Relaxed crystal structures

Sr4Ti3O10 (I4/mmm), relaxed in r2SCANh:
{"group": "I4/mmm", "cell": {"a": 3.894, "c": 28.075}, "sites": [["Sr", "4e", 0, 0, 0.2976], ["Sr", "4e", 0, 0, 0.4315], ["Ti", "2a", 0, 0, 0], ["Ti", "4e", 0, 0, 0.1401], ["O", "4c", 0, 0.5, 0], ["O", "4e", 0, 0, 0.0694], ["O", "4e", 0, 0, 0.2091], ["O", "8g", 0, 0.5, 0.1389]]}
